Relaxed point defects in Sb2Zn4O9 (P-3c1)

Each is one defect in a periodic cell, named by the atoms that it adds and removes. Nearby atoms may have rearranged, and its site needn't be the most stable one. Unless it was free, the lattice is the bulk crystal's, which may come from another functional.

O in place of one Zn atom (O73Sb16Zn31, charge -4), loosely relaxed in r2SCAN:
120
Lattice="10.4114 0 0 5.2057 9.0165 0 0 0 13.9951" pbc="T T T"
Zn 5.246 3.003 0.204
Zn 10.403 3.001 0.329
Zn 7.854 7.501 0.286
Zn 13.021 7.505 0.265
O 8.678 0.105 1.115
O 1.011 1.423 1.121
O 3.409 2.92 1.144
O 6.081 4.608 1.141
O 11.295 4.626 1.142
O 5.996 7.441 1.105
O 3.486 0.111 1.2
O 6.207 1.453 1.176
O 8.571 2.958 1.181
O 3.583 5.955 1.166
O 8.825 5.959 1.165
O 11.207 7.434 1.194
Sb 5.246 0.002 2.013
Sb 2.623 4.477 1.995
Sb 5.221 8.984 1.961
Sb 7.804 4.545 2.067
Zn 2.595 1.496 2.675
Zn 7.907 1.56 2.72
Zn 5.208 5.986 2.661
Zn 10.397 5.96 2.69
O 9.742 1.183 3.359
O 1.911 3.22 3.425
O 7.011 5.823 3.407
O 4.493 7.69 3.442
O 6.747 8.969 3.448
O 6.729 0.006 3.491
O 4.502 1.286 3.493
O 7.055 3.209 3.463
O 4.074 4.519 3.451
O 9.225 4.582 3.473
O 12.257 5.781 3.466
O 9.709 7.745 3.487
Zn 5.211 3.063 4.291
Zn 7.809 7.384 4.328
Zn 13.075 7.469 4.319
Sb 0.052 0.09 4.907
Sb 12.915 4.436 4.94
Sb 10.443 9.013 4.972
Sb 7.999 4.246 5.136
O 9.007 2.605 5.271
O 6.038 4.384 5.625
O 13.767 6.023 5.73
O 6.187 7.575 5.747
O 13.923 8.831 5.749
O 6.001 1.568 5.82
O 3.584 3.037 5.756
O 8.611 6.027 5.754
O 11.423 7.563 5.794
O 8.7 8.861 5.783
O 0.91 1.447 5.919
O 11.282 4.464 5.922
Zn 5.224 5.981 6.531
Zn 7.907 1.515 6.565
Zn 2.691 1.485 6.721
Zn 10.411 6.035 6.786
Zn 10.361 2.974 6.944
O 7.975 3.625 7.065
Zn 7.785 7.497 7.229
Zn 13.057 7.522 7.232
Zn 5.306 3.042 7.262
O 4.345 4.676 8.12
O 1.79 0.095 8.245
O 6.969 0.13 8.181
O 4.226 1.448 8.184
O 9.415 1.493 8.165
O 1.84 2.928 8.191
O 6.826 5.989 8.189
O 12.1 6.055 8.232
O 4.454 7.473 8.167
O 9.627 7.476 8.162
O 9.737 4.724 8.364
O 6.537 2.935 8.833
Sb 7.835 4.438 8.837
Sb 10.415 0.04 8.973
Sb 13.019 4.524 8.956
Sb 10.423 9.014 9.001
Zn 2.611 1.518 9.636
Zn 7.796 1.529 9.605
Zn 5.243 6.033 9.569
Zn 10.411 6.001 9.726
O 8.924 0.031 10.471
O 5.949 1.197 10.55
O 11.144 1.316 10.475
O 3.407 3.231 10.455
O 8.579 3.267 10.467
O 11.601 4.502 10.502
O 3.381 5.791 10.47
O 8.56 5.835 10.506
O 11.151 7.711 10.489
O 5.933 7.777 10.476
O 8.936 9.014 10.494
O 6.332 4.697 10.602
Zn 5.338 3.047 11.066
Zn 10.417 3.041 11.328
Zn 7.798 7.513 11.301
Zn 13.026 7.508 11.302
Sb 7.822 4.56 11.933
Sb 5.207 -0.001 11.995
Sb 10.418 0.016 11.951
Sb 2.663 4.5 11.951
O 6.864 3.046 12.719
O 6.98 8.913 12.741
O 4.435 1.572 12.8
O 9.653 1.59 12.778
O 12.068 3.053 12.759
O 4.395 4.397 12.78
O 9.578 4.389 12.772
O 7.085 6.124 12.833
O 12.27 6.079 12.763
O 9.461 7.549 12.806
O 14.651 7.558 12.75
O 12.177 8.885 12.793
Zn 2.615 1.509 13.707
Zn 7.818 1.525 13.719
Zn 5.241 6.004 13.697
Zn 10.435 5.985 13.718

O in place of one Zn atom (O73Sb16Zn31, charge -1, atomic moments summing to 0.9 μB), loosely relaxed in r2SCAN:
120
Lattice="10.4114 0 0 5.2057 9.0165 0 0 0 13.9951" pbc="T T T"
Zn 5.206 2.999 0.289
Zn 7.797 7.515 0.281
Zn 13.008 7.523 0.268
Zn 10.403 2.985 0.352
O 3.483 0.111 1.165
O 8.641 0.109 1.163
O 0.981 1.406 1.176
O 6.186 1.455 1.196
O 3.359 2.926 1.217
O 8.558 2.948 1.194
O 6.03 4.624 1.211
O 11.279 4.626 1.207
O 3.602 5.997 1.201
O 8.775 5.976 1.163
O 5.976 7.431 1.19
O 11.193 7.413 1.21
Sb 2.631 4.548 1.979
Sb 7.794 4.536 2.023
Sb 10.432 9.003 2.008
Sb 15.58 8.983 2.022
Zn 2.621 1.396 2.563
Zn 7.817 1.531 2.671
Zn 5.203 5.995 2.707
Zn 10.394 5.997 2.686
O 1.472 0.005 3.496
O 9.596 1.145 3.475
O 4.458 1.278 3.483
O 10.897 3.022 3.52
O 1.878 3.159 3.529
O 7.057 3.222 3.501
O 4.004 4.454 3.51
O 9.201 4.616 3.473
O 12.258 5.741 3.513
O 7.008 5.791 3.509
O 4.469 7.673 3.503
O 9.655 7.743 3.49
O 11.882 9.009 3.495
Zn 13.038 7.534 4.345
Zn 5.208 3.009 4.36
Zn 7.764 7.489 4.353
Sb 10.407 0.079 4.998
Sb 7.867 4.465 4.992
Sb 10.396 9.01 4.981
Sb 12.984 4.549 5.077
O 5.946 1.576 5.796
O 3.576 3.066 5.805
O 6.067 4.387 5.785
O 8.559 6.093 5.805
O 13.816 6.124 5.803
O 6.176 7.591 5.79
O 11.397 7.566 5.788
O 8.658 8.886 5.804
O 13.856 8.896 5.81
O 11.23 1.507 5.94
O 8.704 3.042 5.924
O 11.309 4.493 5.944
Zn 2.621 1.495 6.723
Zn 7.781 1.492 6.712
Zn 5.25 6.025 6.663
Zn 10.38 6.058 6.725
Zn 10.406 3.006 7.065
Zn 5.211 3.033 7.284
Zn 7.788 7.517 7.276
Zn 13.033 7.519 7.287
O 6.952 0.123 8.19
O 4.227 1.47 8.191
O 9.42 1.473 8.22
O 1.824 2.928 8.218
O 4.341 4.642 8.195
O 9.573 4.635 8.214
O 6.825 5.961 8.2
O 4.449 7.445 8.201
O 9.632 7.45 8.194
O 1.784 0.098 8.258
O 6.996 2.924 8.251
O 12.048 6.015 8.253
Sb 5.202 0.01 9.003
Sb 10.414 0.02 9.001
Sb 7.819 4.503 9.002
Sb 12.999 4.51 9.007
Zn 7.818 1.51 9.649
Zn 5.204 6.015 9.638
Zn 2.592 1.516 9.651
Zn 10.408 6.007 9.65
O 3.728 0.012 10.498
O 8.926 0.002 10.505
O 5.945 1.281 10.501
O 11.145 1.283 10.518
O 3.345 3.231 10.512
O 8.546 3.235 10.514
O 6.332 4.521 10.507
O 11.537 4.512 10.519
O 3.346 5.784 10.514
O 8.547 5.795 10.505
O 5.932 7.74 10.505
O 11.144 7.742 10.497
Zn 5.212 3.016 11.333
Zn 7.801 7.517 11.321
Zn 13.01 7.511 11.321
Zn 10.408 3.007 11.354
Sb 5.202 0.004 11.985
Sb 7.808 4.512 11.991
Sb 13.015 4.512 11.994
Sb 15.607 9.014 11.988
O 4.43 1.585 12.797
O 9.638 1.579 12.804
O 6.82 3.051 12.796
O 12.032 3.058 12.813
O 4.348 4.388 12.825
O 9.561 4.385 12.806
O 7.031 6.089 12.798
O 12.238 6.088 12.81
O 9.432 7.56 12.792
O 14.63 7.55 12.794
O 6.96 8.887 12.784
O 12.158 8.899 12.798
Zn 2.59 1.499 13.664
Zn 7.812 1.51 13.719
Zn 5.215 6.017 13.718
Zn 10.398 6.008 13.715

O in place of one Zn atom (O73Sb16Zn31, charge -3, atomic moments summing to 0.9 μB), loosely relaxed in r2SCAN:
120
Lattice="10.4114 0 0 5.2057 9.0165 0 0 0 13.9951" pbc="T T T"
Zn 5.238 3.006 0.237
Zn 10.411 3.003 0.318
Zn 7.829 7.51 0.271
Zn 13.024 7.507 0.269
O 8.675 0.111 1.14
O 1.002 1.432 1.142
O 3.406 2.922 1.149
O 11.291 4.631 1.142
O 8.81 5.973 1.148
O 5.991 7.44 1.146
O 3.477 0.116 1.184
O 6.204 1.455 1.174
O 8.573 2.948 1.164
O 6.083 4.616 1.168
O 3.589 5.961 1.161
O 11.203 7.433 1.183
Sb 2.623 4.49 1.988
Sb 7.83 4.538 2.034
Sb 5.215 9.002 1.988
Sb 10.439 9.014 1.994
Zn 2.594 1.518 2.672
Zn 7.882 1.527 2.668
Zn 5.229 5.997 2.667
Zn 10.414 5.967 2.681
O 9.71 1.207 3.418
O 1.926 3.241 3.434
O 9.243 4.574 3.449
O 4.5 1.285 3.481
O 7.084 3.195 3.478
O 4.086 4.529 3.451
O 7.048 5.793 3.457
O 12.272 5.793 3.467
O 4.508 7.704 3.465
O 9.703 7.744 3.48
O 6.742 8.995 3.46
O 11.924 9.015 3.478
Zn 5.209 3.053 4.277
Zn 7.817 7.432 4.326
Zn 13.079 7.488 4.31
Sb 0.061 0.092 4.933
Sb 12.943 4.453 4.947
Sb 5.244 0.002 4.962
Sb 7.918 4.365 5.043
O 9.09 2.81 5.408
O 5.995 4.431 5.603
O 13.776 6.055 5.731
O 6.016 1.575 5.794
O 3.596 3.035 5.76
O 8.613 6.044 5.774
O 6.203 7.582 5.756
O 11.432 7.576 5.787
O 8.709 8.859 5.78
O 13.921 8.873 5.759
O 0.906 1.469 5.928
O 11.338 4.482 5.952
Zn 7.883 1.472 6.624
Zn 5.213 6.01 6.56
Zn 2.694 1.469 6.715
Zn 10.43 6.048 6.741
Zn 10.47 3.002 7.049
O 7.867 3.515 6.958
Zn 5.247 3.043 7.221
Zn 7.793 7.493 7.246
Zn 13.055 7.502 7.235
O 4.342 4.672 8.131
O 1.791 0.083 8.243
O 6.976 0.12 8.18
O 4.228 1.436 8.171
O 9.422 1.492 8.171
O 1.859 2.921 8.209
O 6.84 5.938 8.16
O 12.083 6.044 8.249
O 4.463 7.46 8.16
O 9.641 7.451 8.165
O 9.701 4.653 8.288
O 6.58 2.912 8.728
Sb 7.838 4.41 8.852
Sb 10.417 0.029 8.974
Sb 2.613 4.523 8.976
Sb 10.426 9.009 8.995
Zn 2.616 1.512 9.639
Zn 7.796 1.505 9.644
Zn 5.251 6.009 9.578
Zn 10.408 5.992 9.677
O 8.932 0.011 10.47
O 5.941 1.222 10.532
O 11.148 1.299 10.476
O 3.387 3.23 10.472
O 8.574 3.239 10.46
O 11.582 4.503 10.5
O 3.379 5.785 10.483
O 8.554 5.805 10.463
O 11.153 7.716 10.483
O 5.937 7.756 10.473
O 8.937 9.008 10.481
O 6.331 4.627 10.57
Zn 5.283 3.033 11.211
Zn 10.417 3.026 11.329
Zn 7.806 7.504 11.288
Zn 13.025 7.503 11.307
Sb 7.815 4.545 11.921
Sb 0.012 0.004 11.954
Sb 2.643 4.501 11.963
Sb 10.415 9.011 11.98
O 6.859 3.05 12.741
O 4.44 1.575 12.785
O 9.652 1.58 12.773
O 12.056 3.049 12.773
O 4.384 4.387 12.786
O 9.57 4.39 12.756
O 7.069 6.115 12.803
O 12.261 6.084 12.766
O 9.45 7.547 12.786
O 14.653 7.556 12.762
O 6.98 8.905 12.752
O 12.176 8.887 12.786
Zn 2.616 1.506 13.707
Zn 7.82 1.518 13.7
Zn 5.233 6.007 13.702
Zn 10.425 5.992 13.709

O in place of one Sb atom (O73Sb15Zn32, charge +1, atomic moments summing to 3.5 μB), loosely relaxed in r2SCAN:
120
Lattice="10.4114 0 0 5.2057 9.0165 0 0 0 13.9951" pbc="T T T"
Zn 5.216 2.999 0.281
Zn 10.424 2.979 0.29
Zn 7.806 7.516 0.286
Zn 13.035 7.513 0.282
O 3.572 5.921 1.143
O 3.502 0.113 1.151
O 8.693 0.122 1.16
O 0.983 1.424 1.18
O 6.22 1.455 1.225
O 3.379 2.892 1.218
O 8.568 2.954 1.154
O 6.06 4.638 1.213
O 11.251 4.611 1.191
O 8.801 5.981 1.207
O 5.976 7.449 1.163
O 11.212 7.423 1.197
Sb 7.828 4.524 2.021
Sb 12.999 4.492 2.009
Sb 10.432 8.987 2.012
Sb 5.219 8.999 2.128
Zn 2.62 1.501 2.585
Zn 7.78 1.512 2.561
Zn 5.212 5.967 2.569
Zn 10.419 5.991 2.682
O 9.537 1.32 3.333
O 4.45 7.588 3.312
O 1.567 0.056 3.376
O 4.482 1.259 3.493
O 7.063 3.243 3.483
O 12.254 3.221 3.488
O 4.072 4.496 3.478
O 9.289 4.495 3.512
O 7.075 5.824 3.51
O 12.281 5.785 3.485
O 9.686 7.726 3.501
O 11.92 8.991 3.509
Zn 10.342 2.802 4.303
Zn 5.207 3.005 4.327
Zn 13.148 7.49 4.266
Zn 7.746 7.627 4.262
Sb 7.807 4.537 4.986
Sb 12.986 4.484 4.975
Sb 10.431 8.993 4.99
O 5.728 7.656 5.734
O 6.009 1.557 5.796
O 11.312 1.967 5.845
O 3.613 3.056 5.79
O 8.761 3.057 5.797
O 6.05 4.41 5.797
O 11.253 4.413 5.816
O 13.753 6.06 5.803
O 8.507 6.161 5.803
O 11.452 7.569 5.812
O 14.069 8.744 5.825
O 15.459 8.83 5.829
O 8.641 8.865 5.782
Zn 2.642 1.49 6.693
Zn 10.408 6.028 6.701
Zn 7.811 1.565 6.752
Zn 5.107 5.907 6.79
Zn 5.204 2.992 7.275
Zn 10.418 3.049 7.345
Zn 12.974 7.441 7.344
Zn 7.887 7.498 7.351
O 1.73 0.085 8.105
O 6.994 0.122 8.174
O 4.234 1.44 8.182
O 9.422 1.441 8.162
O 1.851 2.91 8.249
O 7.023 2.935 8.209
O 4.363 4.603 8.229
O 9.543 4.65 8.184
O 12.024 5.936 8.238
O 6.811 5.985 8.18
O 4.409 7.406 8.216
O 9.695 7.432 8.192
Sb 5.242 0.007 9.001
Sb 2.61 4.49 9.044
Sb 7.794 4.521 9.002
Sb 5.205 9.003 8.979
Zn 2.619 1.499 9.651
Zn 7.829 1.511 9.673
Zn 5.204 6.012 9.702
Zn 10.418 6.008 9.686
O 3.749 -0.001 10.479
O 8.949 -0.001 10.486
O 0.751 1.267 10.462
O 5.964 1.277 10.49
O 3.352 3.221 10.528
O 8.556 3.239 10.487
O 6.339 4.514 10.5
O 11.545 4.505 10.526
O 3.35 5.775 10.521
O 8.548 5.794 10.485
O 5.961 7.739 10.477
O 11.171 7.743 10.492
Zn 5.217 3.002 11.338
Zn 10.424 3.002 11.337
Zn 7.825 7.515 11.339
Zn 13.027 7.51 11.34
Sb 2.611 4.502 12.019
Sb 7.825 4.511 11.988
Sb 5.224 9.015 11.972
Sb 10.426 9.009 11.989
O 4.46 1.577 12.799
O 9.664 1.587 12.77
O 12.044 3.037 12.811
O 6.833 3.052 12.793
O 4.372 4.369 12.814
O 9.577 4.388 12.79
O 7.046 6.087 12.794
O 12.251 6.093 12.805
O 9.443 7.547 12.783
O 14.644 7.56 12.78
O 6.98 8.889 12.772
O 12.182 8.897 12.794
Zn 2.614 1.488 13.678
Zn 7.838 1.505 13.653
Zn 5.209 6.015 13.671
Zn 10.419 6.006 13.717

O in place of one Sb atom (O73Sb15Zn32, charge -1, atomic moments summing to 1.7 μB), loosely relaxed in r2SCAN:
120
Lattice="10.4114 0 0 5.2057 9.0165 0 0 0 13.9951" pbc="T T T"
Zn 5.215 3.001 0.294
Zn 7.782 7.534 0.348
Zn 10.422 2.942 0.354
Zn 13.074 7.522 0.35
O 3.535 0.112 1.13
O 8.707 0.121 1.115
O 8.555 2.988 1.119
O 3.555 5.88 1.103
O 5.971 7.459 1.137
O 0.979 1.408 1.151
O 6.207 1.46 1.209
O 3.386 2.899 1.206
O 6.062 4.628 1.201
O 11.247 4.61 1.195
O 8.804 5.983 1.209
O 11.215 7.419 1.197
Sb 2.592 4.479 2
Sb 7.819 4.523 2.013
Sb 10.445 8.999 2.004
Sb 5.206 8.999 2.187
Zn 2.595 1.482 2.62
Zn 7.815 1.503 2.59
Zn 5.206 5.995 2.586
Zn 10.422 5.991 2.673
O 9.562 1.336 3.343
O 4.402 7.58 3.294
O 1.589 0.021 3.373
O 4.498 1.258 3.503
O 12.256 3.23 3.497
O 7.055 3.257 3.494
O 4.063 4.486 3.488
O 9.288 4.503 3.512
O 7.08 5.816 3.511
O 12.278 5.781 3.487
O 9.695 7.723 3.498
O 11.91 8.987 3.516
Zn 13.173 7.511 4.243
Zn 7.741 7.632 4.212
Zn 10.358 2.772 4.269
Zn 5.203 3.006 4.308
Sb 7.812 4.535 4.976
Sb 12.984 4.491 4.97
Sb 10.432 8.992 4.978
O 5.679 7.673 5.728
O 6.007 1.553 5.806
O 3.616 3.063 5.794
O 8.765 3.069 5.813
O 6.055 4.415 5.803
O 11.262 4.43 5.835
O 13.747 6.051 5.825
O 8.504 6.161 5.804
O 11.441 7.569 5.82
O 8.655 8.86 5.796
O 11.327 1.975 5.859
O 14.019 8.748 5.851
O 15.424 8.843 5.858
Zn 2.654 1.482 6.665
Zn 7.819 1.551 6.727
Zn 10.402 6.035 6.695
Zn 5.106 5.91 6.782
Zn 5.206 2.992 7.267
Zn 10.421 3.062 7.319
Zn 12.974 7.443 7.332
Zn 7.888 7.5 7.336
O 1.731 0.082 8.101
O 6.99 0.121 8.178
O 4.236 1.441 8.186
O 9.427 1.444 8.16
O 1.852 2.917 8.249
O 7.026 2.935 8.204
O 4.365 4.602 8.234
O 9.545 4.652 8.186
O 12.024 5.944 8.249
O 6.815 5.986 8.175
O 4.411 7.404 8.219
O 9.691 7.432 8.197
Sb 5.24 0.007 9.01
Sb 7.795 4.521 9.003
Sb 5.206 9.005 8.981
Sb 2.609 4.492 9.051
Zn 2.617 1.5 9.649
Zn 7.831 1.51 9.673
Zn 5.203 6.015 9.711
Zn 10.419 6.007 9.695
O 0.752 1.267 10.449
O 5.962 1.281 10.483
O 3.355 3.223 10.523
O 8.559 3.238 10.475
O 6.339 4.512 10.49
O 11.545 4.503 10.524
O 3.348 5.779 10.514
O 8.547 5.792 10.478
O 5.965 7.739 10.464
O 11.169 7.744 10.489
O 8.95 9.013 10.472
O 14.154 9.013 10.472
Zn 5.216 3.002 11.352
Zn 10.431 3 11.354
Zn 7.823 7.507 11.358
Zn 13.02 7.514 11.37
Sb 5.21 -0.001 11.995
Sb 2.621 4.506 12.027
Sb 7.826 4.494 11.993
Sb 5.225 9.013 11.978
O 9.654 1.595 12.732
O 14.648 7.54 12.734
O 6.993 8.891 12.739
O 4.434 1.583 12.782
O 6.841 3.023 12.772
O 12.049 3.042 12.805
O 4.394 4.388 12.793
O 9.584 4.391 12.776
O 7.053 6.075 12.785
O 12.243 6.094 12.793
O 9.442 7.542 12.773
O 12.171 8.899 12.783
Zn 2.584 1.482 13.733
Zn 7.858 1.472 13.72
Zn 5.228 6.05 13.723
Zn 10.42 6.006 13.724

O in place of one Sb atom (O73Sb15Zn32, charge -3), loosely relaxed in r2SCAN:
120
Lattice="10.4114 0 0 5.2057 9.0165 0 0 0 13.9951" pbc="T T T"
Zn 5.202 3.005 0.306
Zn 7.771 7.55 0.35
Zn 10.393 2.959 0.352
Zn 13.057 7.531 0.357
O 3.54 0.128 1.087
O 8.693 0.131 1.114
O 0.964 1.425 1.104
O 8.53 3.003 1.103
O 3.537 5.884 1.092
O 5.949 7.465 1.092
O 6.192 1.459 1.203
O 3.363 2.925 1.196
O 6.055 4.634 1.198
O 11.23 4.619 1.196
O 8.789 5.993 1.187
O 11.199 7.422 1.191
Sb 7.817 4.539 2.017
Sb 12.981 4.499 2.018
Sb 10.425 8.998 2.016
Sb 5.21 9.014 2.154
Zn 2.616 1.505 2.599
Zn 7.801 1.506 2.61
Zn 5.199 5.986 2.589
Zn 10.415 6.01 2.732
O 1.617 0.021 3.265
O 9.582 1.37 3.288
O 4.439 7.594 3.269
O 4.487 1.267 3.481
O 7.052 3.25 3.489
O 12.254 3.214 3.506
O 4.067 4.474 3.473
O 9.283 4.498 3.486
O 7.072 5.811 3.5
O 12.287 5.788 3.49
O 9.648 7.734 3.474
O 11.892 8.989 3.495
Zn 5.196 2.992 4.331
Zn 7.606 7.675 4.327
Zn 10.434 2.635 4.408
Zn 13.34 7.708 4.402
Sb 7.834 4.519 4.958
Sb 12.988 4.516 4.961
Sb 10.434 8.962 4.971
O 5.931 1.578 5.786
O 3.594 3.076 5.792
O 8.802 3.05 5.79
O 11.263 4.336 5.821
O 6.075 4.431 5.794
O 8.535 6.101 5.815
O 13.806 6.053 5.799
O 11.283 7.471 5.821
O 8.685 8.891 5.801
O 0.882 1.512 5.909
O 6.238 7.735 5.905
O 13.6 8.811 5.942
O 5.37 8.97 5.939
Zn 7.83 1.474 6.599
Zn 2.682 1.495 6.684
Zn 10.371 5.955 6.691
Zn 5.195 6.068 6.671
Zn 5.215 3.016 7.256
Zn 10.445 2.955 7.272
Zn 7.836 7.529 7.294
Zn 12.96 7.534 7.262
O 4.219 1.477 8.206
O 9.421 1.477 8.215
O 1.845 2.942 8.222
O 7.036 2.932 8.175
O 4.368 4.62 8.209
O 9.572 4.613 8.189
O 6.835 5.969 8.196
O 12.033 5.979 8.208
O 4.441 7.39 8.219
O 9.619 7.434 8.246
O 1.799 0.119 8.263
O 6.919 0.133 8.259
Sb 5.206 9.007 8.95
Sb 5.179 0.011 9.038
Sb 2.613 4.523 9.012
Sb 7.809 4.503 8.993
Zn 7.801 1.494 9.621
Zn 5.213 6.016 9.65
Zn 2.58 1.517 9.66
Zn 10.413 6.016 9.656
O 3.716 0.018 10.515
O 5.929 1.29 10.521
O 11.131 1.286 10.475
O 3.341 3.239 10.505
O 8.541 3.227 10.479
O 6.331 4.505 10.484
O 11.538 4.519 10.495
O 8.544 5.783 10.483
O 13.753 5.793 10.498
O 5.945 7.74 10.479
O 11.13 7.741 10.522
O 14.136 9.007 10.462
Zn 5.202 3.011 11.347
Zn 10.416 3.01 11.345
Zn 7.799 7.508 11.349
Zn 13 7.529 11.347
Sb 5.187 0.011 12.011
Sb 10.403 0.005 11.955
Sb 7.808 4.497 11.978
Sb 13.018 4.522 11.994
O 9.624 1.596 12.733
O 14.616 7.553 12.733
O 6.965 8.9 12.732
O 4.411 1.602 12.796
O 6.823 3.035 12.781
O 12.035 3.064 12.787
O 4.374 4.4 12.782
O 9.568 4.397 12.77
O 7.034 6.074 12.774
O 12.223 6.097 12.78
O 9.42 7.546 12.784
O 12.149 8.904 12.799
Zn 2.551 1.493 13.722
Zn 7.835 1.479 13.727
Zn 10.408 6.012 13.738
Zn 5.211 6.06 13.717

O in place of one Sb atom (O73Sb15Zn32, charge -5), loosely relaxed in r2SCAN:
120
Lattice="10.4114 0 0 5.2057 9.0165 0 0 0 13.9951" pbc="T T T"
Zn 5.204 3.007 0.314
Zn 10.412 2.966 0.287
Zn 7.798 7.525 0.29
Zn 13.032 7.556 0.399
O 3.513 0.111 1.07
O 8.748 0.148 1.102
O 0.969 1.446 1.141
O 6.197 1.453 1.123
O 3.36 2.961 1.149
O 8.564 2.978 1.126
O 11.242 4.622 1.142
O 3.56 5.926 1.091
O 5.985 7.455 1.084
O 6.064 4.646 1.175
O 8.795 5.981 1.176
O 11.165 7.47 1.163
Sb 5.19 0.035 2.042
Sb 7.817 4.534 2.002
Sb 12.986 4.526 2.002
Sb 5.268 8.995 2.123
Zn 7.831 1.502 2.566
Zn 2.608 1.539 2.664
Zn 5.194 6.027 2.655
Zn 10.427 6.049 2.733
O 1.645 -0.001 3.319
O 4.483 7.668 3.325
O 6.685 0.068 3.388
O 4.453 1.34 3.389
O 9.596 1.3 3.402
O 7.042 3.256 3.444
O 12.274 3.259 3.449
O 12.271 5.792 3.411
O 4.081 4.536 3.455
O 9.288 4.494 3.47
O 7.089 5.828 3.468
O 9.734 7.755 3.502
Zn 10.443 2.827 4.34
Zn 5.123 2.989 4.295
Zn 7.811 7.709 4.378
Zn 14.611 8.822 4.839
Sb 7.775 4.53 4.93
Sb 12.968 4.656 4.942
Sb 10.801 8.914 5.054
O 3.543 3.158 5.75
O 5.835 1.7 5.773
O 11.236 1.84 5.786
O 8.738 3.118 5.796
O 6.044 4.377 5.77
O 11.24 4.5 5.759
O 8.49 6.102 5.783
O 8.872 8.891 5.77
O 12.971 9.009 5.765
O 13.833 6.054 5.915
O 11.186 7.295 5.938
O 6.254 7.444 6.057
Zn 2.579 1.425 6.218
O 5.305 8.52 6.408
Zn 7.741 1.65 6.714
Zn 5.184 5.893 6.779
Zn 10.248 5.872 6.774
Zn 12.899 7.462 7.097
Zn 5.084 2.944 7.241
Zn 10.518 2.944 7.19
Zn 7.878 7.516 7.294
O 9.379 1.421 8.14
O 4.218 1.43 8.249
O 6.981 2.885 8.216
O 9.556 4.538 8.201
O 6.845 5.907 8.241
O 1.851 0.068 8.252
O 6.9 0.062 8.274
O 1.832 2.959 8.259
O 4.384 4.531 8.283
O 12.005 5.951 8.29
O 4.276 7.231 8.334
O 9.58 7.378 8.333
Sb 5.194 8.892 8.69
Sb 7.801 4.441 9.016
Sb 2.604 4.505 9.05
Sb 10.375 8.992 9.062
Zn 7.823 1.406 9.635
Zn 2.548 1.492 9.55
Zn 5.207 5.978 9.72
Zn 10.424 5.987 9.701
O 11.112 1.264 10.389
O 5.976 7.702 10.413
O 14.136 8.949 10.409
O 3.722 0.004 10.54
O 5.952 1.259 10.547
O 3.323 3.2 10.544
O 8.532 3.178 10.485
O 6.328 4.463 10.519
O 3.34 5.747 10.549
O 8.55 5.735 10.503
O 11.521 4.495 10.553
O 11.133 7.711 10.559
Zn 5.185 2.971 11.342
Zn 10.429 2.952 11.287
Zn 7.798 7.497 11.309
Zn 13.021 7.505 11.346
Sb 5.21 9.006 11.822
Sb 2.601 4.484 12.02
Sb 7.816 4.472 11.989
Sb 10.401 9 12.02
O 9.638 1.563 12.686
O 14.652 7.558 12.695
O 6.948 8.893 12.693
O 4.419 1.576 12.798
O 6.839 3.015 12.794
O 12.03 3.017 12.802
O 4.38 4.381 12.794
O 9.572 4.371 12.779
O 7.035 6.059 12.769
O 12.239 6.074 12.803
O 9.416 7.515 12.78
O 12.166 8.87 12.801
Zn 2.567 1.455 13.728
Zn 7.855 1.459 13.696
Zn 5.193 6.068 13.71
Zn 10.423 6.01 13.753
